Relaxed structures from a DFT study of these cases:
- pseudomorphic Pd on Ru(0001)
- Pd (Fm-3m)

They can include metastable forms and reference structures, such as a clean host or a free molecule. Learned potentials proposed many of the starting structures, and made any amorphous part.

Whole layers (PdRu8), relaxed in r2SCAN+rVV10 with the first 2 atoms held:
9
Lattice="2.6966 0 0 1.3483 2.3353 0 0 0 36.9" pbc="T T F"
Ru 0 0 2
Ru 2.697 1.557 4.127
Ru 0 0 6.247
Ru 2.697 1.557 8.383
Ru 0 0 10.502
Ru 2.697 1.557 12.649
Ru 0 0 14.778
Ru 2.697 1.557 16.832
Pd 0 0 19.081

Whole layers (PdRu8), relaxed in r2SCAN+rVV10 with the first 2 atoms held:
9
Lattice="2.6966 0 0 1.3483 2.3353 0 0 0 36.9" pbc="T T F"
Ru 0 0 2
Ru 2.697 1.557 4.127
Ru 0 0 6.246
Ru 2.697 1.557 8.383
Ru 0 0 10.501
Ru 2.697 1.557 12.646
Ru 0 0 14.774
Ru 2.697 1.557 16.83
Pd 1.348 0.779 19.101

Whole layers (PdRu8), relaxed in PBEsol with the first 2 atoms held:
9
Lattice="2.6911 0 0 1.3456 2.3306 0 0 0 36.8247" pbc="T T F"
Ru 0 0 1.996
Ru 2.691 1.554 4.118
Ru 0 0 6.234
Ru 2.691 1.554 8.371
Ru 1.346 2.33 10.486
Ru 2.691 1.553 12.628
Ru 0 0 14.754
Ru 2.691 1.553 16.81
Pd 1.346 0.776 19.067

Whole layers (PdRu8), relaxed in rev-vdW-DF2 with the first 2 atoms held:
9
Lattice="2.7103 0 0 1.3552 2.3472 0 0 0 37.0874" pbc="T T F"
Ru 0 0 2.01
Ru 2.71 1.565 4.148
Ru 0 0 6.278
Ru 2.71 1.565 8.428
Ru 0 0 10.558
Ru 2.71 1.565 12.714
Ru 0 0 14.855
Ru 2.71 1.565 16.925
Pd 1.355 0.782 19.206

Whole layers (PdRu8), relaxed in RPBE with the first 2 atoms held:
9
Lattice="2.7344 0 0 1.3672 2.3681 0 0 0 37.4173" pbc="T T F"
Ru 0 0 2.028
Ru 2.734 1.579 4.184
Ru 0 0 6.333
Ru 2.734 1.579 8.501
Ru 0 0 10.647
Ru 2.734 1.579 12.822
Ru 0 0 14.981
Ru 2.734 1.579 17.064
Pd 1.367 0.789 19.382

Whole layers (Pd2Ru8), relaxed in r2SCAN+rVV10 with the first 2 atoms held:
10
Lattice="2.6966 0 0 1.3483 2.3353 0 0 0 36.9" pbc="T T F"
Ru 0 0 2
Ru 2.697 1.557 4.127
Ru 0 0 6.246
Ru 2.697 1.557 8.385
Ru 0 0 10.506
Ru 2.697 1.557 12.645
Ru 0 0 14.773
Ru 2.697 1.557 16.851
Pd 1.348 0.778 19.101
Pd 2.697 1.557 21.428

Whole layers (Pd2Ru8), relaxed in r2SCAN+rVV10 with the first 2 atoms held:
10
Lattice="2.6966 0 0 1.3483 2.3353 0 0 0 36.9" pbc="T T F"
Ru 0 0 2
Ru 2.697 1.557 4.127
Ru 0 0 6.245
Ru 2.697 1.557 8.385
Ru 0 0 10.506
Ru 2.697 1.557 12.643
Ru 0 0 14.771
Ru 2.697 1.557 16.851
Pd 1.348 0.778 19.095
Pd 0 0 21.405

Whole layers (Pd2Ru8), relaxed in PBEsol with the first 2 atoms held:
10
Lattice="2.6911 0 0 1.3456 2.3306 0 0 0 36.8247" pbc="T T F"
Ru 0 0 1.996
Ru 2.691 1.554 4.118
Ru 0 0 6.233
Ru 2.691 1.554 8.371
Ru 0 0 10.489
Ru 2.691 1.554 12.622
Ru 0 0 14.748
Ru 2.691 1.554 16.828
Pd 1.346 0.777 19.06
Pd 0 0 21.349

Whole layers (Pd2Ru8), relaxed in rev-vdW-DF2 with the first 2 atoms held:
10
Lattice="2.7103 0 0 1.3552 2.3472 0 0 0 37.0874" pbc="T T F"
Ru 0 0 2.01
Ru 2.71 1.565 4.148
Ru 0 0 6.277
Ru 2.71 1.565 8.428
Ru 0 0 10.56
Ru 2.71 1.565 12.707
Ru 0 0 14.847
Ru 2.71 1.565 16.94
Pd 1.355 0.782 19.195
Pd 0 0 21.518

Whole layers (Pd2Ru8), relaxed in RPBE with the first 2 atoms held:
10
Lattice="2.7344 0 0 1.3672 2.3681 0 0 0 37.4173" pbc="T T F"
Ru 0 0 2.028
Ru 2.734 1.579 4.184
Ru 2.734 0.001 6.33
Ru 2.734 1.58 8.498
Ru 2.734 0.002 10.647
Ru 2.734 1.581 12.812
Ru 2.734 0.003 14.969
Ru 2.734 1.582 17.074
Pd 1.367 0.794 19.364
Pd 2.734 0.005 21.735

Whole layers (Pd3Ru8, net moment 0.3 μB), relaxed in r2SCAN+rVV10 with the first 2 atoms held:
11
Lattice="2.6966 0 0 1.3483 2.3353 0 0 0 36.9" pbc="T T F"
Ru 0 0 2
Ru 2.697 1.557 4.127
Ru 2.697 0.003 6.245
Ru 2.697 1.562 8.383
Ru 2.697 0.008 10.504
Ru 2.697 1.568 12.642
Ru 2.697 0.013 14.769
Ru 2.697 1.571 16.845
Pd 1.348 0.799 19.101
Pd 2.697 0.027 21.406
Pd 1.348 0.808 23.722

Whole layers (Pd3Ru8, net moment 0.4 μB), relaxed in r2SCAN+rVV10 with the first 2 atoms held:
11
Lattice="2.6966 0 0 1.3483 2.3353 0 0 0 36.9" pbc="T T F"
Ru 0 0 2
Ru 2.697 1.557 4.127
Ru 1.348 2.335 6.245
Ru 2.697 1.556 8.384
Ru 1.348 2.334 10.505
Ru 2.697 1.555 12.642
Ru 1.348 2.333 14.769
Ru 2.697 1.554 16.846
Pd 1.348 0.775 19.103
Pd 1.348 2.331 21.405
Pd 2.697 1.552 23.712

Whole layers (Pd3Ru8), relaxed in PBEsol with the first 2 atoms held:
11
Lattice="2.6911 0 0 1.3456 2.3306 0 0 0 36.8247" pbc="T T F"
Ru 0 0 1.996
Ru 2.691 1.554 4.118
Ru 0 0 6.233
Ru 2.691 1.553 8.37
Ru 1.346 2.33 10.489
Ru 2.691 1.553 12.623
Ru 1.346 2.33 14.747
Ru 2.691 1.553 16.825
Pd 1.346 0.776 19.07
Pd 0 0 21.36
Pd 2.691 1.553 23.647

Whole layers (Pd3Ru8), relaxed in rev-vdW-DF2 with the first 2 atoms held:
11
Lattice="2.7103 0 0 1.3552 2.3472 0 0 0 37.0874" pbc="T T F"
Ru 0 0 2.01
Ru 2.71 1.565 4.148
Ru 0 0 6.277
Ru 2.71 1.565 8.428
Ru 1.355 2.347 10.561
Ru 2.71 1.564 12.71
Ru 1.355 2.347 14.849
Ru 2.71 1.564 16.939
Pd 1.355 0.782 19.208
Pd 1.355 2.347 21.526
Pd 2.71 1.564 23.846

Whole layers (Pd3Ru8), relaxed in RPBE with the first 2 atoms held:
11
Lattice="2.7344 0 0 1.3672 2.3681 0 0 0 37.4173" pbc="T T F"
Ru 0 0 2.028
Ru 2.734 1.579 4.184
Ru 1.367 2.367 6.331
Ru 2.734 1.577 8.5
Ru 1.367 2.366 10.649
Ru 2.734 1.576 12.817
Ru 1.367 2.365 14.975
Ru 2.734 1.575 17.077
Pd 1.367 0.784 19.383
Pd 1.367 2.359 21.753
Pd 2.734 1.568 24.122

Whole layers (PdRu8, net moment 1.3 μB), relaxed in r2SCAN+rVV10 with the first 2 atoms held:
9
Lattice="2.6966 0 0 1.3483 2.3353 0 0 0 36.9" pbc="T T F"
Ru 0 0 2
Ru 2.697 1.557 4.127
Ru 0 0 6.242
Ru 2.697 1.557 8.375
Ru 2.697 0.001 10.517
Ru 2.697 1.558 12.643
Ru 2.697 0.001 14.713
Pd 2.697 1.557 16.968
Ru 1.348 2.335 19.201

Whole layers (PdRu8, net moment 1.2 μB), relaxed in r2SCAN+rVV10 with the first 2 atoms held:
9
Lattice="2.6966 0 0 1.3483 2.3353 0 0 0 36.9" pbc="T T F"
Ru 0 0 2
Ru 2.697 1.557 4.127
Ru 0 0 6.241
Ru 2.697 1.557 8.376
Ru 0 0 10.516
Ru 2.697 1.557 12.638
Ru 0 0 14.713
Pd 2.697 1.556 16.965
Ru 1.348 0.777 19.195

Whole layers (PdRu8), relaxed in PBEsol with the first 2 atoms held:
9
Lattice="2.6911 0 0 1.3456 2.3306 0 0 0 36.8247" pbc="T T F"
Ru 0 0 1.996
Ru 2.691 1.554 4.118
Ru 0 0 6.229
Ru 2.691 1.554 8.364
Ru 2.691 0.001 10.499
Ru 2.691 1.555 12.615
Ru 2.691 0.001 14.692
Pd 2.691 1.555 16.95
Ru 1.346 0.778 19.133

Whole layers (PdRu8), relaxed in rev-vdW-DF2 with the first 2 atoms held:
9
Lattice="2.7103 0 0 1.3552 2.3472 0 0 0 37.0874" pbc="T T F"
Ru 0 0 2.01
Ru 2.71 1.565 4.148
Ru 0 0 6.272
Ru 2.71 1.565 8.421
Ru 0 0 10.57
Ru 2.71 1.565 12.7
Ru 0 0 14.79
Pd 2.71 1.565 17.069
Ru 1.355 0.783 19.274

Whole layers (PdRu8), relaxed in RPBE with the first 2 atoms held:
9
Lattice="2.7344 0 0 1.3672 2.3681 0 0 0 37.4173" pbc="T T F"
Ru 0 0 2.028
Ru 2.734 1.579 4.184
Ru 0 0 6.327
Ru 2.734 1.579 8.493
Ru 0 0 10.662
Ru 2.734 1.579 12.811
Ru 0 0 14.914
Pd 2.734 1.579 17.231
Ru 1.367 0.789 19.466
